Relaxed surfaces of TlCuCd6Mg24S32 (P-43m)

Miller indices refer to the conventional cell with roughly a = 11.4 Å. A slab's termination, or an adsorbate's site, needn't be the most stable one. Unless it was free, the lattice is the bulk crystal's, which may come from another functional.

A (110) slab (12 Cd, 2 Cu, 48 Mg, 64 S and 2 Tl atoms), relaxed in r2SCAN with the first 64 atoms held:
128
Lattice="11.4002 0 0 0 16.1224 0 0 0 28.593" pbc="T T F"
Mg 5.722 0 11.136
Mg 11.365 0 11.173
S 4.235 1.955 11.228
S 9.923 1.963 11.209
Cd 0 4.031 11.231
Cd 5.7 4.031 11.231
S 4.235 6.106 11.234
S 4.235 10.016 11.234
Cd 0 12.092 11.231
Cd 5.7 12.092 11.231
S 4.235 14.167 11.228
S 9.923 14.16 11.209
S 9.923 6.098 11.252
Mg 5.722 8.061 11.325
Mg 11.365 8.061 11.288
S 9.923 10.024 11.252
S 1.472 0 13.18
S 7.147 0 13.172
Mg 8.51 2.019 13.192
Mg 2.891 2.069 13.243
S 1.47 8.061 13.189
Mg 2.891 14.053 13.243
Mg 8.51 14.104 13.192
S 7.165 4.034 13.306
S 1.477 4.052 13.298
Mg 2.917 6.077 13.309
Mg 8.483 6.109 13.277
S 7.064 8.061 13.332
Mg 2.917 10.045 13.309
Mg 8.483 10.013 13.277
S 1.477 12.07 13.298
S 7.165 12.089 13.306
Tl 0 0 15.261
Cd 5.7 0 15.261
S 4.253 2.089 15.261
S 9.928 2.081 15.261
Mg 0.036 4.088 15.261
Mg 5.678 4.125 15.261
S 9.931 5.989 15.261
S 4.336 6.132 15.261
Cd 0 8.061 15.261
Cu 5.7 8.061 15.261
S 4.336 9.991 15.261
S 9.931 10.133 15.261
Mg 0.036 12.035 15.261
Mg 5.678 11.997 15.261
S 4.253 14.033 15.261
S 9.928 14.041 15.261
S 7.165 4.034 17.216
S 1.477 4.052 17.224
Mg 2.917 6.077 17.213
Mg 8.483 6.109 17.245
S 7.064 8.061 17.191
Mg 2.917 10.045 17.213
Mg 8.483 10.013 17.245
S 1.477 12.07 17.224
S 7.165 12.089 17.216
S 1.472 0 17.343
Mg 8.51 2.019 17.33
Mg 2.891 2.069 17.28
S 1.47 8.061 17.333
Mg 2.891 14.053 17.28
Mg 8.51 14.104 17.33
S 7.147 0 17.351
S 4.293 1.919 7.145
S 9.851 2.089 7.077
S 4.179 5.961 7.104
S 9.876 5.952 7.139
S 4.179 10.161 7.104
S 9.876 10.171 7.139
S 9.851 14.033 7.077
S 4.293 14.204 7.145
Cd 11.034 0 7.549
Mg 5.382 3.938 7.517
Mg 5.382 12.184 7.517
Mg 11.168 3.952 7.583
Cd 5.319 8.061 7.6
Tl 11.096 8.061 7.58
Mg 11.168 12.17 7.583
Cu 5.263 0 7.759
S 7.091 0 9.15
Mg 2.954 1.938 9.096
Mg 8.501 1.962 9.11
S 7.176 4.03 9.144
S 7.176 12.093 9.144
Mg 2.954 14.185 9.096
Mg 8.501 14.161 9.11
S 1.519 3.992 9.183
Mg 2.927 5.979 9.163
Mg 8.517 6.032 9.236
Mg 2.927 10.143 9.163
Mg 8.517 10.091 9.236
S 1.519 12.131 9.183
S 1.451 0 9.269
S 1.53 8.061 9.33
S 7.174 8.061 9.294
Mg 5.732 8.061 19.243
S 4.259 1.971 19.297
S 9.967 1.983 19.288
S 4.253 6.088 19.278
S 9.93 6.099 19.251
Mg 0.001 8.061 19.328
S 4.253 10.034 19.278
S 9.93 10.023 19.251
S 9.967 14.14 19.288
S 4.259 14.152 19.297
Mg 5.71 0 19.385
Mg 11.379 0 19.4
Cd 0.054 4.076 19.378
Cd 5.762 4.054 19.383
Cd 0.054 12.046 19.378
Cd 5.762 12.069 19.383
Mg 2.53 6.08 20.948
Mg 8.219 6.079 20.943
Mg 2.53 10.043 20.948
Mg 8.219 10.043 20.943
Mg 2.531 2.023 20.974
Mg 8.246 2.011 20.983
Mg 2.531 14.099 20.974
Mg 8.246 14.111 20.983
S 7.007 8.061 21.328
S 1.368 0 21.363
S 7.073 0 21.384
S 1.318 8.061 21.366
S 1.434 4.046 21.487
S 7.15 4.036 21.489
S 1.434 12.076 21.487
S 7.15 12.087 21.489

A (110) slab (12 Cd, 2 Cu, 48 Mg, 64 S and 2 Tl atoms), relaxed in r2SCAN with the first 64 atoms held:
128
Lattice="11.4002 0 0 0 16.1224 0 0 0 28.593" pbc="T T F"
Mg 5.722 0 11.136
Mg 11.365 0 11.173
S 4.235 1.955 11.228
S 9.923 1.963 11.209
Cd 0 4.031 11.231
Cd 5.7 4.031 11.231
S 4.235 6.106 11.234
S 4.235 10.016 11.234
Cd 0 12.092 11.231
Cd 5.7 12.092 11.231
S 4.235 14.167 11.228
S 9.923 14.16 11.209
S 9.923 6.098 11.252
Mg 5.722 8.061 11.325
Mg 11.365 8.061 11.288
S 9.923 10.024 11.252
S 1.472 0 13.18
S 7.147 0 13.172
Mg 8.51 2.019 13.192
Mg 2.891 2.069 13.243
S 1.47 8.061 13.189
Mg 2.891 14.053 13.243
Mg 8.51 14.104 13.192
S 7.165 4.034 13.306
S 1.477 4.052 13.298
Mg 2.917 6.077 13.309
Mg 8.483 6.109 13.277
S 7.064 8.061 13.332
Mg 2.917 10.045 13.309
Mg 8.483 10.013 13.277
S 1.477 12.07 13.298
S 7.165 12.089 13.306
Tl 0 0 15.261
Cd 5.7 0 15.261
S 4.253 2.089 15.261
S 9.928 2.081 15.261
Mg 0.036 4.088 15.261
Mg 5.678 4.125 15.261
S 9.931 5.989 15.261
S 4.336 6.132 15.261
Cd 0 8.061 15.261
Cu 5.7 8.061 15.261
S 4.336 9.991 15.261
S 9.931 10.133 15.261
Mg 0.036 12.035 15.261
Mg 5.678 11.997 15.261
S 4.253 14.033 15.261
S 9.928 14.041 15.261
S 7.165 4.034 17.216
S 1.477 4.052 17.224
Mg 2.917 6.077 17.213
Mg 8.483 6.109 17.245
S 7.064 8.061 17.191
Mg 2.917 10.045 17.213
Mg 8.483 10.013 17.245
S 1.477 12.07 17.224
S 7.165 12.089 17.216
S 1.472 0 17.343
Mg 8.51 2.019 17.33
Mg 2.891 2.069 17.28
S 1.47 8.061 17.333
Mg 2.891 14.053 17.28
Mg 8.51 14.104 17.33
S 7.147 0 17.351
S 9.855 2.077 7.081
S 9.848 5.945 7.113
S 4.161 5.967 7.113
S 4.161 10.156 7.113
S 9.848 10.177 7.113
S 9.855 14.045 7.081
S 4.362 1.937 7.196
S 4.362 14.186 7.196
Tl 11.277 8.061 7.271
Mg 5.415 3.994 7.542
Mg 5.415 12.129 7.542
Cd 11.039 0 7.563
Mg 11.129 3.982 7.571
Cd 5.316 8.061 7.611
Mg 11.129 12.14 7.571
Cu 5.285 0 7.749
Mg 2.939 1.965 9.109
Mg 8.506 1.981 9.102
Mg 8.506 14.142 9.102
Mg 2.939 14.157 9.109
S 7.093 0 9.151
S 1.504 3.997 9.169
S 7.198 4.053 9.166
Mg 2.892 6.016 9.173
Mg 8.56 6.069 9.203
Mg 2.892 10.107 9.173
Mg 8.56 10.053 9.203
S 1.504 12.125 9.169
S 7.198 12.069 9.166
S 1.47 0 9.273
S 1.508 8.061 9.343
S 7.163 8.061 9.306
Mg 5.729 8.061 19.247
S 4.258 1.971 19.298
S 9.967 1.983 19.289
S 4.254 6.087 19.277
S 9.928 6.101 19.251
Mg 0.002 8.061 19.327
S 4.254 10.035 19.277
S 9.928 10.022 19.251
S 9.967 14.139 19.289
S 4.258 14.152 19.298
Mg 5.71 0 19.384
Mg 11.379 0 19.399
Cd 0.052 4.077 19.377
Cd 5.764 4.051 19.383
Cd 0.052 12.046 19.377
Cd 5.764 12.071 19.383
Mg 2.53 6.079 20.947
Mg 8.22 6.077 20.945
Mg 2.53 10.043 20.947
Mg 8.22 10.045 20.945
Mg 2.53 2.023 20.974
Mg 8.246 2.011 20.984
Mg 2.53 14.099 20.974
Mg 8.246 14.111 20.984
S 7.008 8.061 21.326
S 1.366 0 21.363
S 7.072 0 21.384
S 1.319 8.061 21.365
S 1.433 4.047 21.486
S 7.15 4.035 21.491
S 1.433 12.076 21.486
S 7.15 12.087 21.491

A (110) slab (12 Cd, 2 Cu, 48 Mg, 64 S and 2 Tl atoms), relaxed in r2SCAN with the first 64 atoms held:
128
Lattice="11.4002 0 0 0 16.1224 0 0 0 28.6757" pbc="T T F"
Tl 0 0 11.325
Cd 5.7 0 11.325
S 4.253 2.089 11.325
S 9.928 2.081 11.325
Mg 0.036 4.088 11.325
Mg 5.678 4.125 11.325
S 9.931 5.989 11.325
S 4.336 6.132 11.325
Cd 0 8.061 11.325
Cu 5.7 8.061 11.325
S 4.336 9.991 11.325
S 9.931 10.133 11.325
Mg 0.036 12.035 11.325
Mg 5.678 11.997 11.325
S 4.253 14.033 11.325
S 9.928 14.041 11.325
Mg 2.891 2.069 13.344
S 7.165 4.034 13.28
S 1.477 4.052 13.288
Mg 2.917 6.077 13.277
Mg 8.483 6.109 13.309
S 7.064 8.061 13.255
Mg 2.917 10.045 13.277
Mg 8.483 10.013 13.309
S 1.477 12.07 13.288
S 7.165 12.089 13.28
Mg 2.891 14.053 13.344
S 1.472 0 13.407
S 7.147 0 13.415
Mg 8.51 2.019 13.394
S 1.47 8.061 13.397
Mg 8.51 14.104 13.394
S 9.923 6.098 15.334
Mg 5.722 8.061 15.261
Mg 11.365 8.061 15.299
S 9.923 10.024 15.334
Mg 11.365 0 15.413
S 4.235 1.955 15.359
S 9.923 1.963 15.377
Cd 0 4.031 15.356
Cd 5.7 4.031 15.356
S 4.235 6.106 15.353
S 4.235 10.016 15.353
Cd 0 12.092 15.356
Cd 5.7 12.092 15.356
S 4.235 14.167 15.359
S 9.923 14.16 15.377
Mg 5.722 0 15.45
S 1.47 0 17.314
Mg 8.51 6.043 17.317
S 1.472 8.061 17.305
S 7.147 8.061 17.297
Mg 8.51 10.08 17.317
Mg 2.917 1.984 17.434
Mg 8.483 1.952 17.403
S 1.477 4.009 17.423
S 7.165 4.028 17.431
Mg 2.891 5.992 17.368
Mg 2.891 10.13 17.368
S 1.477 12.113 17.423
S 7.165 12.095 17.431
Mg 2.917 14.139 17.434
Mg 8.483 14.17 17.403
S 7.064 0 17.457
S 4.166 1.958 7.209
S 9.918 1.973 7.2
S 4.158 6.136 7.227
S 9.813 6.124 7.208
S 4.158 9.987 7.227
S 9.813 9.999 7.208
S 9.918 14.15 7.2
S 4.166 14.165 7.209
Mg 5.403 0 7.644
Mg 11.127 0 7.581
Cd 5.337 4.068 7.689
Cd 11.052 4.096 7.689
Mg 11.084 8.061 7.655
Cd 11.052 12.027 7.689
Cd 5.337 12.055 7.689
Mg 5.413 8.061 7.828
Mg 8.55 2.028 9.186
Mg 8.55 14.095 9.186
S 1.507 0 9.254
S 7.193 0 9.252
Mg 2.909 2.074 9.261
Mg 2.927 6.086 9.322
Mg 8.514 6.101 9.274
S 1.467 8.061 9.257
Mg 2.927 10.037 9.322
Mg 8.514 10.021 9.274
Mg 2.909 14.048 9.261
S 7.189 4.023 9.377
S 1.498 4.053 9.376
S 1.498 12.069 9.376
S 7.189 12.099 9.377
S 7.126 8.061 9.461
S 4.369 1.907 19.365
S 9.91 2.045 19.401
Mg 5.675 3.938 19.433
S 4.281 5.995 19.373
S 9.962 5.964 19.367
Tl 0.023 8.061 19.43
S 4.281 10.128 19.373
S 9.962 10.159 19.367
Mg 5.675 12.185 19.433
S 9.91 14.078 19.401
S 4.369 14.215 19.365
Cd 0.048 0 19.5
Cu 5.875 0 19.503
Mg 0.052 3.927 19.451
Cd 5.77 8.061 19.462
Mg 0.052 12.195 19.451
Mg 8.059 1.927 20.987
Mg 2.663 1.966 21.027
Mg 2.578 5.953 21.041
Mg 2.578 10.17 21.041
Mg 2.663 14.156 21.027
Mg 8.059 14.196 20.987
Mg 8.194 5.992 21.065
Mg 8.194 10.13 21.065
S 7.019 4.018 21.448
S 7.019 12.104 21.448
S 1.404 3.973 21.453
S 1.465 8.061 21.511
S 1.404 12.15 21.453
S 1.458 0 21.578
S 6.899 0 21.566
S 7.183 8.061 21.56

A (221) slab (18 Cd, 3 Cu, 72 Mg, 96 S and 3 Tl atoms), relaxed in r2SCAN with the first 69 atoms held:
192
Lattice="16.1224 0 0 8.0612 24.1835 0 0 0 25.4685" pbc="T T F"
Mg 8.061 12.081 10.668
S 8.061 7.45 11.008
S 16.122 7.456 11
S 12.113 19.548 11.015
S 20.131 19.548 11.015
S 4.052 7.421 11.114
S 12.07 7.421 11.114
S 8.061 19.503 11.125
S 16.122 19.504 11.115
Mg 14.053 8.772 11.532
Mg 18.191 8.772 11.532
Mg 10.13 20.862 11.539
Mg 14.139 20.909 11.485
Mg 18.106 20.909 11.485
Mg 22.114 20.862 11.539
Mg 6.077 8.775 11.604
Mg 10.045 8.775 11.604
S 2.081 3.987 11.981
S 5.989 3.989 11.982
S 10.133 3.989 11.982
S 14.041 3.987 11.981
S 6.098 16.066 12
S 10.024 16.066 12
S 14.16 16.08 11.959
S 18.085 16.08 11.959
Mg 16.122 17.451 12.406
Mg 4.088 5.408 12.484
Cd 8.061 5.374 12.472
Mg 12.035 5.408 12.484
Tl 16.122 5.374 12.472
Mg 8.061 17.413 12.514
Cd 12.092 17.466 12.472
Cd 20.153 17.466 12.472
S 8.061 0.643 12.846
S 4.034 0.73 12.904
S 12.089 0.73 12.904
S 16.122 12.809 12.884
S 16.122 0.668 13.024
S 8.061 12.678 13.008
S 12.089 12.782 13.017
S 20.156 12.782 13.017
Mg 6.109 1.963 13.37
Mg 10.013 1.963 13.37
Mg 6.109 14.033 13.429
Mg 10.013 14.033 13.429
Mg 14.104 14.087 13.358
Mg 18.141 14.087 13.358
Mg 2.019 1.959 13.459
Mg 14.104 1.959 13.459
S 14.033 9.384 13.89
S 18.212 9.384 13.89
S 6.132 9.462 13.917
S 9.991 9.462 13.917
S 10.016 21.457 13.886
S 14.167 21.459 13.881
S 18.078 21.459 13.881
S 22.228 21.457 13.886
Mg 16.122 22.893 14.29
Mg 4.125 10.727 14.364
Cu 8.061 10.748 14.372
Mg 11.997 10.727 14.364
Cd 16.122 10.748 14.372
Cd 12.092 22.84 14.372
Cd 20.153 22.84 14.372
Mg 8.061 22.829 14.468
S 4.052 6.113 14.815
S 12.07 6.113 14.815
S 8.061 18.199 14.808
S 16.122 18.204 14.8
S 4.06 8.974 7.14
S 12.062 8.974 7.14
S 16.122 21.039 7.091
S 8.061 8.804 7.238
S 8.061 20.965 7.236
S 16.122 8.854 7.253
S 12.12 20.94 7.274
S 20.125 20.94 7.274
Mg 14.092 9.748 7.991
Mg 18.153 9.748 7.991
Mg 6.083 9.751 8.026
Mg 10.04 9.751 8.026
Mg 10.118 21.828 8.032
Mg 22.127 21.828 8.032
Mg 14.149 21.872 8.016
Mg 18.096 21.872 8.016
S 6.122 5.376 8.245
S 10 5.376 8.245
S 1.994 5.457 8.243
S 14.129 5.457 8.243
S 5.962 17.445 8.172
S 10.161 17.445 8.172
Cd 4.085 6.758 8.33
Cd 12.037 6.758 8.33
S 14.053 17.531 8.274
S 18.192 17.531 8.274
Mg 16.122 6.716 8.354
Cd 16.122 18.878 8.4
Mg 8.061 6.738 8.506
Tl 8.061 18.691 8.456
Mg 12.099 18.862 8.541
Mg 20.146 18.862 8.541
S 16.122 2.115 8.988
S 12.09 14.232 8.985
S 20.155 14.232 8.985
S 16.122 14.13 9.132
S 4.028 2.044 9.187
S 12.095 2.044 9.187
Mg 2.034 3.331 9.266
Mg 14.088 3.331 9.266
S 8.061 1.986 9.38
Mg 6.032 3.319 9.438
Mg 10.09 3.319 9.438
S 8.061 14.062 9.373
Mg 14.128 15.433 9.443
Mg 18.117 15.433 9.443
Mg 6.069 15.39 9.493
Mg 10.053 15.39 9.493
S 6.075 10.754 10.243
S 10.047 10.754 10.243
S 14.15 10.766 10.202
S 18.095 10.766 10.202
S 10.144 22.883 10.215
S 22.101 22.883 10.215
S 14.21 22.951 10.202
S 18.035 22.951 10.202
Cd 16.122 0.132 10.348
Cd 12.085 12.253 10.349
Cd 20.159 12.253 10.349
Mg 4.107 0.057 10.401
Cu 8.061 0.07 10.45
Mg 12.015 0.057 10.401
Mg 16.122 12.185 10.416
S 8.061 6.118 14.96
S 12.016 18.184 14.977
S 20.229 18.184 14.977
S 16.122 6.105 15.052
Mg 14.106 19.411 15.244
Mg 18.139 19.411 15.244
Mg 14.071 7.436 15.347
Mg 18.173 7.436 15.347
Mg 6.074 7.466 15.305
Mg 10.048 7.466 15.305
Mg 10.014 19.523 15.439
Mg 22.23 19.523 15.439
Mg 12.112 15.935 15.635
Mg 20.133 15.935 15.635
Mg 8.061 3.956 15.746
Cd 4.054 3.926 15.774
Cd 12.069 3.926 15.774
S 14.166 14.807 15.797
S 18.079 14.807 15.797
Cd 8.061 16.016 15.793
S 6.118 2.59 15.913
S 10.004 2.59 15.913
Mg 16.122 3.913 15.85
S 6.023 14.624 15.9
S 10.099 14.624 15.9
S 1.979 2.592 15.981
S 14.143 2.592 15.981
Mg 6.274 12.28 16.372
Mg 9.849 12.28 16.372
Mg 14.061 12.636 16.589
Mg 18.184 12.636 16.589
Mg 6.045 0.359 16.684
Mg 10.078 0.359 16.684
Mg 1.97 0.339 16.793
Mg 14.153 0.339 16.793
S 4.078 11.373 16.793
S 12.045 11.373 16.793
S 16.122 23.365 16.818
S 8.061 23.294 16.931
S 16.122 11.447 17.002
S 12.094 23.428 17.083
S 20.15 23.428 17.083
Tl 16.122 16.701 17.192
Cd 16.122 20.915 17.628
Cu 8.061 21.081 17.557
S 6.126 7.782 17.733
S 9.996 7.782 17.733
Cd 4.062 9.031 17.694
Cd 12.06 9.031 17.694
Mg 8.061 9.137 17.679
Mg 16.122 9.141 17.687
S 8.061 11.507 17.679
S 14.003 19.807 17.713
S 18.242 19.807 17.713
Mg 12.015 21.053 17.722
Mg 20.23 21.053 17.722
S 14.173 7.834 17.762
S 18.072 7.834 17.762
S 9.97 20.012 17.791
S 22.275 20.012 17.791
